Relaxed structures from a DFT study of an O vacancy in amorphous Ga-Zn oxide (Ga:Zn = 2:1)

They can include metastable forms and reference structures, such as a clean host or a free molecule. Learned potentials proposed many of the starting structures, and made any amorphous part.

A periodic cell (Ga48O95Zn24, charge +2), relaxed in HSE06:
167
Lattice="12.6909 0 0 0 12.6909 0 0 0 12.6909" pbc="T T T"
O 5.989 4.752 0.003
Ga 4.009 10.316 0.125
Ga 9.992 11.044 0.102
Ga 10.502 1.999 0.162
O 3.954 2.365 0.263
O 3.244 6.082 0.267
O 5.56 9.38 0.326
O 8.399 9.831 0.294
O 11.851 0.68 0.384
Ga 7.699 0.64 0.541
Ga 5.61 3.023 0.518
Zn 0.785 10.412 0.538
Ga 7.498 5.524 0.642
O 7.341 7.349 0.62
Ga 9.014 8.114 0.738
O 1.139 4.121 0.827
O 3.771 12.002 0.785
Ga 2.287 2.683 0.891
O 2.82 9.137 0.985
O 8.931 1.813 1.101
O 12.302 8.9 1.378
O 11.545 5.82 1.536
O 11.144 2.909 1.658
O 1.658 1.217 1.824
Ga 0.151 7.186 1.842
Zn 5.924 8.145 1.839
Ga 12.339 4.192 1.917
O 10.024 10.778 1.92
O 7.17 12.226 1.939
Ga 3.205 5.675 2.032
Ga 3.007 0.023 2.335
Ga 12.559 0.467 2.312
O 6.078 3.114 2.335
Ga 8.133 10.658 2.282
O 0.576 11.429 2.258
O 8.039 5.405 2.378
O 9.618 8.119 2.446
O 3.29 3.905 2.511
O 1.753 6.672 2.593
O 4.513 7.032 2.77
Zn 2.871 8.332 2.81
Ga 11.123 9.18 2.799
Zn 9.725 2.02 2.857
O 4.382 1.051 3.038
O 6.919 9.395 2.995
O 10.801 0.45 3.097
Ga 7.305 4.053 3.33
Zn 5.994 0.037 3.371
Ga 4.517 2.855 3.388
Zn 8.983 6.664 3.643
O 0.053 4.204 3.665
O 12.036 7.596 3.704
O 2.82 11.542 3.716
Ga 1.098 10.788 3.966
O 0.443 1.016 4.145
O 8.5 2.859 4.061
O 8.609 10.992 4.13
O 1.711 9.036 4.156
O 11.577 10.334 4.197
Ga 10.319 11.739 4.157
Zn 11.811 5.75 4.549
Zn 5.151 6.285 4.467
Ga 12.646 2.68 4.625
O 10.012 5.339 4.571
O 6.599 4.997 4.739
Ga 7.674 9.471 4.705
O 5.063 2.934 5.108
Ga 0.616 7.912 5.083
O 8.434 7.878 5.112
O 5.64 12.353 5.235
Ga 9.484 3.803 5.325
Zn 3.78 11.531 5.395
O 10.954 2.647 5.472
O 3.529 5.441 5.462
O 0.67 6.168 5.655
Zn 1.4 0.457 5.776
O 0.941 11.203 5.821
O 1.195 3.099 5.903
Ga 1.888 4.829 5.9
O 10.482 12.281 5.966
Zn 4.869 1.37 6.143
Ga 6.477 3.79 6.226
O 5.285 7.299 6.151
O 6.656 9.876 6.205
O 3.642 9.867 6.329
Zn 11.812 10.379 6.319
O 3.206 0.449 6.503
Ga 10.924 1.237 6.647
O 8.393 4.084 6.752
Ga 9.185 8.02 6.787
O 0.143 8.685 6.751
Ga 5.129 8.981 6.793
O 9.822 9.726 6.764
Ga 6.429 11.641 6.765
Ga 4.341 5.974 7.031
O 6.504 2.101 7.108
O 0.011 1.071 7.234
O 10.541 6.824 7.188
O 8.026 12.376 7.155
Zn 1.927 10.083 7.251
Ga 9.572 11.383 7.52
O 5.582 4.739 7.579
O 2.042 4.463 7.732
Ga 0.948 2.867 7.823
Zn 9.074 5.465 7.886
Ga 7.926 1.409 8.006
O 9.787 1.54 8.06
Ga 11.952 7.662 8.067
O 5.199 11.629 8.121
O 8.113 7.256 8.15
O 11.562 11.257 8.187
O 3.321 6.704 8.372
Zn 3.185 0.41 8.489
O 12.062 3.41 8.612
O 5.329 8.684 8.667
Ga 0.123 12.54 8.656
O 2.069 1.93 8.9
O 1.728 11.709 8.874
Ga 1.89 5.728 8.998
O 0.231 6.445 9.03
O 2.211 9.24 8.982
Ga 6.695 7.566 9.279
O 9.182 11.085 9.335
Ga 5.945 4.402 9.372
Ga 3.65 8.248 9.383
Zn 11 2.093 9.561
Zn 11.704 5.005 9.571
O 11.146 8.415 9.617
O 7.36 0.823 9.658
O 7.556 3.595 9.687
O 9.756 5.445 9.74
Zn 10.917 10.37 9.825
Ga 5.076 11.452 9.92
O 5.895 6.109 10.062
Zn 9.478 7.482 10.145
O 12.126 0.621 10.163
O 4.753 3.326 10.227
O 4.307 0.425 10.265
Zn 2.824 2.965 10.329
Ga 1.948 10.52 10.391
Ga 8.106 12.048 10.385
Zn 5.859 1.747 10.463
O 2.083 4.833 10.6
O 7.703 8.33 10.616
Ga 8.928 4.051 10.742
O 3.811 10.473 10.927
O 6.606 11.039 10.878
O 3.703 7.64 11.068
O 10.068 2.637 11.173
O 11.919 4.882 11.533
O 1.205 9.205 11.545
Zn 4.687 5.965 11.648
Zn 12.051 8.479 11.634
Ga 0.44 0.614 11.701
O 11.254 10.382 11.732
O 1.778 1.901 11.813
Ga 6.943 9.465 11.832
O 1.428 11.764 11.8
Zn 3.399 0.58 12.003
Ga 1.004 5.2 12.013
O 8.862 12.355 12.079
O 10.237 7.477 12.166
Ga 2.385 7.828 12.341
O 6.476 1.638 12.358
O 8.995 4.938 12.395
Ga 10.689 5.713 12.575
O 0.721 6.943 12.588

A periodic cell (Ga48O95Zn24), relaxed in r2SCAN:
167
Lattice="12.6909 0 0 0 12.6909 0 0 0 12.6909" pbc="T T T"
Ga 10.744 5.714 0.011
O 0.733 6.949 0
Ga 10.427 2.052 0.062
O 3.839 2.373 0.148
Ga 10.404 11.554 0.116
O 11.553 0.478 0.161
O 3.288 6.147 0.324
O 5.441 9.269 0.3
O 8.275 9.853 0.3
Ga 5.52 3.004 0.439
Ga 7.669 0.653 0.484
Ga 7.473 5.508 0.606
O 7.327 7.32 0.575
Zn 1.08 10.435 0.584
Ga 8.968 8.179 0.666
Ga 2.194 2.715 0.85
O 1.096 4.176 0.945
O 3.599 11.987 0.895
O 8.865 1.89 1.039
O 2.652 9.138 1.011
Ga 4.162 10.267 1.137
O 12.371 8.888 1.383
O 11.201 2.885 1.52
O 11.606 5.747 1.669
O 10.107 10.817 1.802
O 1.551 1.299 1.863
Zn 5.951 8.127 1.909
O 7.153 12.197 1.852
Ga 0.193 7.154 1.964
Ga 3.226 5.7 2.08
Ga 8.193 10.629 2.117
O 0.586 11.484 2.235
O 6.042 3.124 2.256
Ga 12.366 4.104 2.262
O 8.037 5.384 2.343
O 9.687 8.104 2.343
Ga 2.903 0.126 2.414
Ga 12.594 0.517 2.505
O 3.262 3.904 2.521
O 1.817 6.724 2.747
Ga 11.136 9.226 2.73
Zn 9.763 2.104 2.759
O 4.604 6.903 2.776
O 4.392 1.076 2.932
Zn 3.048 8.406 2.931
O 7.156 9.262 2.914
O 4.401 9.909 2.944
O 10.778 0.482 3
Ga 7.287 4.023 3.271
Zn 5.968 12.676 3.261
Ga 4.511 2.866 3.362
Zn 9.061 6.65 3.515
O 11.985 7.667 3.751
O 8.501 2.836 3.986
Ga 0.968 10.84 4.022
O 8.641 11 4.015
O 2.548 11.935 3.975
O 11.602 10.403 4.136
Ga 10.304 11.784 4.103
O 1.714 9.145 4.15
O 0.347 1.104 4.254
Ga 12.643 2.919 4.415
O 10.097 5.26 4.392
Zn 5.199 6.244 4.472
Ga 7.811 9.427 4.639
Zn 4.045 10.862 4.649
O 6.58 4.91 4.712
Ga 0.684 7.929 5.005
O 5.037 2.841 5.084
O 8.538 7.802 5.064
O 5.559 12.242 5.083
Ga 9.462 3.809 5.264
Zn 11.423 6.204 5.275
O 10.964 2.72 5.385
O 3.539 5.469 5.486
Zn 1.574 0.438 5.642
O 0.651 6.179 5.58
O 1.086 3.259 5.826
O 0.85 11.239 5.889
O 10.475 12.312 5.891
Ga 1.895 4.902 5.97
Zn 4.798 1.224 6.083
O 5.406 7.238 6.147
O 6.702 9.828 6.093
Ga 6.411 3.692 6.186
O 3.707 9.819 6.23
Zn 11.774 10.338 6.298
Ga 10.968 1.28 6.517
Ga 6.402 11.599 6.62
O 3.125 0.677 6.67
O 8.335 4.029 6.667
O 0.146 8.69 6.657
Ga 5.19 8.932 6.745
O 9.74 9.72 6.659
Ga 9.201 7.96 6.792
O 10.697 6.869 6.991
O 8.007 12.344 7.025
O 6.459 2.014 7.064
Ga 4.375 5.992 7.054
Zn 1.978 10.157 7.149
O 0.002 1.136 7.207
Ga 9.556 11.385 7.46
O 5.579 4.694 7.571
Ga 0.902 2.888 7.798
O 2.022 4.49 7.789
Ga 7.912 1.329 7.914
O 9.772 1.529 7.935
O 5.281 11.665 8.033
Zn 8.644 5.221 8.108
O 8.104 7.171 8.119
Ga 12.044 7.727 8.051
O 11.485 11.24 8.122
O 3.349 6.776 8.34
Ga 0.065 12.527 8.536
Zn 3.082 0.502 8.555
O 12.001 3.474 8.566
O 5.35 8.683 8.612
O 1.975 9.147 8.811
O 1.669 11.725 8.834
O 1.924 1.985 9.022
O 0.27 6.48 9.03
Ga 1.965 5.8 9.073
Ga 6.688 7.573 9.274
O 9.124 11.1 9.276
Zn 10.955 2.105 9.434
Ga 5.894 4.392 9.388
Ga 3.595 8.454 9.378
O 11.014 8.457 9.415
O 7.669 3.891 9.507
O 7.391 0.884 9.641
Zn 11.73 5.064 9.564
O 9.793 5.523 9.712
Zn 10.858 10.357 9.798
Ga 5.019 11.351 9.788
O 12.018 0.581 10.057
O 5.858 6.117 10.06
O 4.755 3.238 10.192
Zn 9.509 7.504 10.174
O 4.211 0.313 10.274
Ga 1.88 10.464 10.269
Zn 5.75 1.588 10.415
Zn 2.77 2.98 10.407
O 3.762 10.19 10.407
Ga 8.072 12.043 10.374
O 7.684 8.359 10.609
Ga 8.988 4.147 10.739
O 2.065 4.833 10.669
O 3.46 7.476 10.911
O 6.538 11.072 10.861
O 10.024 2.651 11.063
O 11.897 4.911 11.543
O 1.156 9.241 11.522
Ga 0.327 0.572 11.584
Zn 4.645 6.028 11.642
O 11.22 10.422 11.672
O 1.486 11.823 11.723
Ga 6.853 9.5 11.841
O 1.582 1.908 11.852
Zn 3.198 0.398 11.972
Zn 12.024 8.62 12
O 8.862 12.399 12.046
Ga 0.964 5.209 12.091
O 10.276 7.48 12.184
O 6.391 1.597 12.308
Ga 2.368 7.873 12.326
O 9.035 4.941 12.423
O 5.992 4.713 12.589

A periodic cell (Ga48O95Zn24), relaxed in HSE06:
167
Lattice="12.6909 0 0 0 12.6909 0 0 0 12.6909" pbc="T T T"
Ga 10.425 2.051 0.05
Ga 10.746 5.718 0.017
O 0.741 6.948 0.007
O 11.529 0.476 0.12
Ga 10.391 11.557 0.102
O 3.832 2.398 0.153
O 3.289 6.154 0.329
O 5.449 9.283 0.302
O 8.274 9.85 0.303
Ga 5.513 3.013 0.45
Ga 7.664 0.651 0.479
Ga 7.477 5.511 0.611
O 7.332 7.32 0.588
Zn 1.095 10.434 0.587
Ga 8.967 8.182 0.675
Ga 2.174 2.689 0.827
O 1.097 4.157 0.935
O 3.593 11.985 0.9
O 8.874 1.868 1.029
O 2.659 9.143 1.004
Ga 4.165 10.268 1.137
O 12.374 8.889 1.386
O 11.186 2.902 1.496
O 11.622 5.745 1.664
O 10.104 10.826 1.79
O 1.554 1.292 1.874
Zn 5.952 8.142 1.915
O 7.163 12.207 1.858
Ga 0.196 7.156 1.964
Ga 3.232 5.71 2.083
Ga 8.198 10.638 2.115
Ga 12.364 4.093 2.249
O 6.038 3.129 2.26
O 8.031 5.381 2.345
O 9.692 8.111 2.346
O 0.599 11.478 2.254
Ga 2.917 0.131 2.42
Ga 12.624 0.502 2.553
O 3.271 3.932 2.552
Zn 9.773 2.097 2.742
O 1.818 6.73 2.738
Ga 11.139 9.228 2.729
O 4.605 6.908 2.784
O 4.396 1.088 2.933
Zn 3.05 8.407 2.929
O 7.166 9.275 2.912
O 4.406 9.908 2.936
O 10.807 0.484 3.01
Zn 5.982 0.016 3.267
Ga 7.287 4.021 3.271
Ga 4.51 2.878 3.367
Zn 9.062 6.648 3.516
O 11.99 7.674 3.745
O 8.51 2.839 3.97
Ga 0.989 10.83 4.029
O 8.655 10.999 4.01
O 2.56 11.932 3.973
O 11.604 10.404 4.13
Ga 10.313 11.784 4.103
O 1.72 9.137 4.16
O 0.372 1.112 4.275
Ga 12.64 2.917 4.426
O 10.098 5.256 4.396
Zn 5.183 6.233 4.484
Ga 7.82 9.432 4.632
Zn 4.063 10.86 4.644
O 6.57 4.899 4.706
Ga 0.679 7.928 5.002
O 5.043 2.838 5.083
O 8.535 7.808 5.062
O 5.572 12.243 5.083
Ga 9.46 3.803 5.256
Zn 11.421 6.206 5.273
O 10.958 2.712 5.385
O 3.533 5.461 5.51
O 0.651 6.179 5.563
Zn 1.588 0.426 5.658
O 1.07 3.272 5.837
O 0.86 11.228 5.888
O 10.474 12.312 5.889
Ga 1.886 4.907 5.977
Zn 4.805 1.225 6.085
O 6.699 9.824 6.076
Ga 6.411 3.693 6.187
O 5.387 7.234 6.154
O 3.724 9.819 6.225
Zn 11.776 10.335 6.295
Ga 10.964 1.277 6.52
Ga 6.409 11.589 6.613
O 3.135 0.683 6.684
O 8.334 4.04 6.652
O 0.133 8.68 6.651
Ga 5.199 8.928 6.747
O 9.731 9.717 6.659
Ga 9.191 7.96 6.789
O 10.685 6.873 6.98
O 8.009 12.338 7.019
O 6.473 2.015 7.057
Ga 4.371 5.989 7.068
Zn 1.999 10.148 7.142
O 12.684 1.135 7.215
Ga 9.554 11.38 7.452
O 5.578 4.691 7.574
Ga 0.888 2.895 7.803
O 1.999 4.5 7.792
Ga 7.908 1.315 7.91
O 9.764 1.527 7.928
Ga 12.025 7.721 8.041
O 5.305 11.64 8.033
Zn 8.634 5.222 8.108
O 8.092 7.172 8.111
O 11.477 11.237 8.114
O 3.348 6.763 8.358
Ga 0.055 12.517 8.53
Zn 3.057 0.51 8.567
O 11.992 3.473 8.573
O 5.349 8.669 8.609
O 1.992 9.149 8.806
O 1.656 11.723 8.847
O 1.925 2.008 9.02
O 0.258 6.484 9.018
Ga 1.949 5.805 9.073
Ga 6.689 7.571 9.277
O 9.121 11.115 9.266
Zn 10.946 2.097 9.431
Ga 5.897 4.396 9.388
Ga 3.6 8.447 9.383
O 10.994 8.454 9.394
O 7.671 3.911 9.516
O 7.384 0.881 9.635
Zn 11.729 5.064 9.569
O 9.792 5.527 9.713
Zn 10.837 10.346 9.788
Ga 5.02 11.347 9.781
O 12.024 0.582 10.044
O 5.856 6.118 10.056
O 4.763 3.239 10.185
Zn 9.51 7.499 10.186
O 4.214 0.303 10.273
Ga 1.884 10.451 10.265
Zn 5.746 1.585 10.431
Zn 2.779 3.001 10.397
O 3.763 10.192 10.397
Ga 8.062 12.041 10.364
O 7.676 8.353 10.615
Ga 8.991 4.159 10.741
O 2.05 4.843 10.67
O 6.539 11.061 10.847
O 3.472 7.489 10.924
O 10.025 2.665 11.06
O 11.9 4.927 11.549
O 1.159 9.232 11.516
Ga 0.316 0.55 11.576
Zn 4.651 6.037 11.649
O 11.204 10.422 11.664
O 1.472 11.805 11.722
O 1.588 1.867 11.85
Ga 6.858 9.503 11.842
Zn 3.183 0.376 11.963
Zn 12.023 8.635 12.017
O 8.84 12.387 12.038
Ga 0.963 5.213 12.1
O 10.274 7.481 12.198
O 6.384 1.603 12.324
Ga 2.369 7.871 12.329
O 9.036 4.953 12.422
O 5.998 4.716 12.601

A periodic cell (Ga48O95Zn24), relaxed in r2SCAN:
167
Lattice="12.6909 0 0 0 12.6909 0 0 0 12.6909" pbc="T T T"
O 3.857 2.377 0.016
O 5.958 4.683 0.029
Ga 10.439 2.011 0.098
Ga 10.387 11.541 0.108
O 11.563 0.444 0.196
O 3.28 6.18 0.281
O 5.392 9.212 0.281
O 8.241 9.866 0.319
Ga 7.687 0.67 0.497
Zn 1.008 10.41 0.518
Ga 5.493 2.962 0.573
O 7.311 7.297 0.646
Ga 7.444 5.484 0.714
Ga 8.927 8.186 0.68
O 1.181 4.197 0.848
O 3.488 11.887 0.824
Ga 2.295 2.717 0.893
O 2.578 9.091 0.975
O 8.901 1.88 1.102
Ga 4.089 10.195 1.096
O 12.344 8.925 1.296
O 11.315 2.721 1.593
O 11.555 5.816 1.552
Ga 0.225 7.212 1.837
O 10.1 10.814 1.794
O 7.172 12.202 1.843
O 1.53 1.324 1.86
Ga 12.343 4.168 1.875
Ga 3.233 5.638 2.016
Zn 5.899 8.123 1.953
Ga 8.184 10.634 2.129
O 0.61 11.505 2.209
Ga 2.822 0.05 2.345
Ga 12.563 0.538 2.435
O 6.05 2.972 2.378
O 3.353 3.813 2.373
O 9.666 8.116 2.355
O 7.91 5.385 2.494
O 4.353 1.022 2.633
O 1.813 6.681 2.645
Ga 11.133 9.237 2.666
Zn 9.753 2.045 2.838
O 4.599 6.801 2.774
Zn 2.962 8.338 2.923
O 7.117 9.287 2.922
O 4.352 9.785 2.897
O 10.784 0.453 3.05
Zn 5.91 0.032 3.168
Ga 7.25 3.931 3.36
Ga 4.433 2.711 3.524
O 0.04 4.162 3.63
Zn 9.018 6.704 3.565
O 12.052 7.626 3.638
Ga 0.951 10.823 4
O 8.646 10.994 4.016
O 2.56 11.893 3.952
O 8.57 2.866 4.077
O 11.611 10.369 4.119
Ga 10.313 11.748 4.132
O 0.394 1.006 4.24
O 1.663 9.115 4.177
O 10.07 5.385 4.488
Zn 11.885 5.765 4.458
Zn 5.128 6.113 4.464
Ga 7.755 9.467 4.647
Zn 4.077 10.815 4.564
Ga 0.003 2.701 4.698
O 6.401 4.646 4.834
O 5.487 12.311 4.997
O 8.467 7.843 5.101
Ga 0.573 7.959 5.072
Ga 9.568 3.871 5.29
O 10.968 2.673 5.465
Zn 1.7 0.365 5.614
O 3.6 5.282 5.556
O 0.707 6.202 5.608
Zn 4.683 1.562 5.663
O 0.862 11.234 5.88
O 10.423 12.308 5.919
O 1.173 3.193 5.979
Ga 1.899 4.891 6.038
O 5.386 7.215 6.075
O 6.637 9.903 6.073
O 3.729 9.838 6.189
Zn 11.78 10.394 6.369
Ga 6.74 3.909 6.489
O 3.221 0.843 6.597
Ga 10.91 1.245 6.626
Ga 6.243 11.683 6.576
O 12.688 8.675 6.691
Ga 5.19 8.906 6.701
O 9.744 9.762 6.67
O 8.565 4.208 6.786
Ga 9.207 8.018 6.785
O 6.506 2.133 6.866
O 7.893 12.36 7.003
Ga 4.408 5.984 7.065
Zn 2.038 10.222 7.132
O 12.658 1.146 7.229
O 10.567 6.83 7.221
Ga 9.46 11.413 7.441
O 5.699 4.829 7.703
Ga 7.816 1.327 7.903
Ga 0.918 2.89 7.888
O 2.002 4.522 7.862
O 9.688 1.506 7.993
Zn 9.21 5.53 7.995
O 5.163 11.726 8.027
Ga 11.991 7.695 8.116
O 11.483 11.303 8.141
O 8.135 7.293 8.194
O 3.341 6.816 8.267
Zn 3.194 0.541 8.473
O 11.974 3.457 8.604
O 5.347 8.669 8.572
Ga 0.107 12.561 8.56
O 1.981 9.177 8.753
O 1.727 11.757 8.768
O 1.94 1.933 9.053
Ga 2 5.862 9.109
O 0.272 6.492 9.104
Ga 6.681 7.599 9.302
Ga 3.591 8.476 9.332
O 9.083 11.12 9.256
Zn 10.907 2.097 9.477
Ga 5.951 4.436 9.521
O 7.28 0.846 9.602
Zn 11.761 5.036 9.618
O 11.098 8.487 9.583
O 7.61 3.706 9.666
O 9.804 5.537 9.848
Zn 10.846 10.439 9.775
Ga 5.004 11.39 9.798
O 12.006 0.591 10.07
O 4.729 3.268 10.146
O 5.907 6.16 10.181
Zn 9.448 7.597 10.161
Ga 1.888 10.489 10.218
O 4.214 0.339 10.286
Zn 2.788 2.946 10.449
O 3.768 10.18 10.39
Ga 8.039 12.063 10.371
Zn 5.734 1.656 10.489
O 2.075 4.806 10.64
O 7.646 8.411 10.643
Ga 8.937 4.13 10.787
O 3.366 7.415 10.804
O 6.512 11.097 10.878
O 10.037 2.66 11.129
O 1.147 9.244 11.437
Ga 0.323 0.579 11.59
O 11.897 4.871 11.584
O 11.217 10.461 11.644
Zn 4.658 6.045 11.678
Zn 11.991 8.613 11.726
O 1.449 11.808 11.663
Zn 3.167 0.39 11.947
O 1.574 1.894 11.884
Ga 6.811 9.532 11.864
Ga 0.99 5.231 12.019
O 8.866 12.429 12.029
O 10.212 7.539 12.15
Ga 2.343 7.882 12.248
O 6.424 1.635 12.349
O 9.002 4.933 12.491
Ga 10.683 5.79 12.588
O 0.708 6.963 12.596

A periodic cell (Ga48O95Zn24), relaxed in HSE06:
167
Lattice="12.6909 0 0 0 12.6909 0 0 0 12.6909" pbc="T T T"
O 3.86 2.392 0.028
O 5.97 4.689 0.039
Ga 10.435 2.01 0.083
Ga 10.381 11.551 0.093
O 11.546 0.447 0.159
O 3.261 6.153 0.277
O 5.405 9.231 0.29
O 8.24 9.863 0.321
Ga 7.682 0.663 0.488
Zn 1.035 10.416 0.522
Ga 5.497 2.971 0.574
Ga 7.454 5.487 0.721
O 7.319 7.296 0.661
Ga 8.926 8.19 0.688
O 1.171 4.172 0.833
O 3.479 11.88 0.832
Ga 2.298 2.709 0.9
O 2.587 9.092 0.978
O 8.905 1.857 1.088
Ga 4.095 10.195 1.103
O 12.347 8.928 1.293
O 11.57 5.816 1.548
O 11.287 2.745 1.566
Ga 0.229 7.216 1.834
O 10.1 10.824 1.778
O 7.18 12.208 1.844
O 1.533 1.314 1.868
Ga 12.341 4.161 1.861
Ga 3.232 5.639 2.015
Zn 5.904 8.133 1.958
Ga 8.189 10.642 2.124
O 0.619 11.494 2.228
Ga 2.835 0.051 2.353
O 6.044 2.984 2.377
O 3.34 3.818 2.383
O 9.672 8.126 2.357
Ga 12.593 0.517 2.481
O 7.911 5.381 2.498
O 4.357 1.024 2.637
O 1.812 6.68 2.636
Ga 11.135 9.246 2.657
Zn 9.76 2.043 2.816
O 4.595 6.796 2.78
Zn 2.965 8.334 2.928
O 7.126 9.3 2.92
O 4.356 9.781 2.897
O 10.81 0.458 3.058
Zn 5.925 0.054 3.174
Ga 7.248 3.931 3.361
Ga 4.429 2.717 3.52
O 0.023 4.139 3.616
Zn 9.023 6.705 3.572
O 12.058 7.629 3.628
Ga 0.967 10.807 4.01
O 8.66 10.993 4.007
O 2.567 11.886 3.951
O 8.581 2.875 4.059
O 11.613 10.37 4.11
Ga 10.322 11.749 4.13
O 1.664 9.101 4.187
O 0.413 1.012 4.257
Zn 11.891 5.76 4.422
O 10.075 5.386 4.495
Zn 5.111 6.107 4.48
Ga 7.763 9.474 4.639
Zn 4.091 10.814 4.565
Ga 12.685 2.7 4.707
O 6.393 4.637 4.831
O 5.502 12.302 4.995
O 8.461 7.851 5.099
Ga 0.563 7.952 5.069
Ga 9.567 3.871 5.283
O 10.961 2.667 5.465
Zn 1.715 0.352 5.619
O 3.592 5.282 5.58
O 0.708 6.196 5.586
Zn 4.687 1.565 5.682
O 0.87 11.221 5.881
O 10.423 12.308 5.914
O 1.16 3.196 5.982
Ga 1.889 4.887 6.033
O 5.361 7.213 6.088
O 6.639 9.896 6.061
O 3.744 9.834 6.187
Zn 11.782 10.388 6.37
Ga 6.739 3.912 6.488
O 3.226 0.835 6.612
Ga 10.903 1.242 6.625
Ga 6.255 11.673 6.569
O 12.673 8.66 6.685
Ga 5.199 8.906 6.709
O 9.735 9.761 6.669
O 8.56 4.216 6.771
Ga 9.188 8.023 6.784
O 6.517 2.139 6.866
O 7.898 12.361 6.991
Ga 4.399 5.983 7.085
Zn 2.062 10.217 7.135
O 12.644 1.146 7.237
O 10.542 6.835 7.215
Ga 9.458 11.412 7.431
O 5.692 4.82 7.702
Ga 7.814 1.319 7.897
Ga 0.899 2.892 7.889
O 1.981 4.52 7.851
O 9.682 1.506 7.985
Zn 9.194 5.541 7.991
O 5.195 11.693 8.026
Ga 11.963 7.69 8.104
O 11.473 11.302 8.134
O 8.117 7.297 8.184
O 3.344 6.794 8.311
Zn 3.164 0.556 8.49
O 11.965 3.458 8.608
O 5.345 8.652 8.572
Ga 0.094 12.552 8.555
O 2.003 9.176 8.756
O 1.711 11.754 8.777
O 1.933 1.959 9.055
Ga 1.967 5.852 9.088
O 0.252 6.49 9.079
O 9.076 11.134 9.243
Ga 6.68 7.596 9.308
Ga 3.601 8.473 9.349
Zn 10.902 2.091 9.473
Ga 5.952 4.436 9.519
O 7.275 0.845 9.592
Zn 11.753 5.035 9.627
O 11.078 8.483 9.566
O 7.606 3.713 9.681
O 9.794 5.539 9.845
Zn 10.823 10.423 9.762
Ga 5.007 11.393 9.791
O 12.02 0.598 10.062
O 4.732 3.272 10.145
O 5.914 6.154 10.177
Zn 9.448 7.59 10.178
Ga 1.895 10.483 10.218
O 4.216 0.337 10.282
Zn 2.789 2.967 10.448
O 3.769 10.195 10.382
Ga 8.03 12.063 10.359
Zn 5.733 1.657 10.496
O 2.064 4.829 10.633
O 7.639 8.405 10.65
Ga 8.936 4.139 10.79
O 3.434 7.464 10.856
O 6.514 11.091 10.867
O 10.041 2.677 11.124
O 1.156 9.239 11.435
Ga 0.324 0.572 11.585
O 11.907 4.896 11.587
O 11.199 10.463 11.632
Zn 4.666 6.05 11.687
O 1.44 11.796 11.663
Zn 11.992 8.638 11.758
Zn 3.163 0.383 11.946
O 1.594 1.863 11.89
Ga 6.816 9.538 11.865
Ga 1.002 5.242 12.03
O 8.85 12.419 12.018
O 10.212 7.54 12.165
Ga 2.348 7.886 12.255
O 6.42 1.637 12.356
O 9.007 4.945 12.489
Ga 10.687 5.795 12.593
O 0.718 6.97 12.603
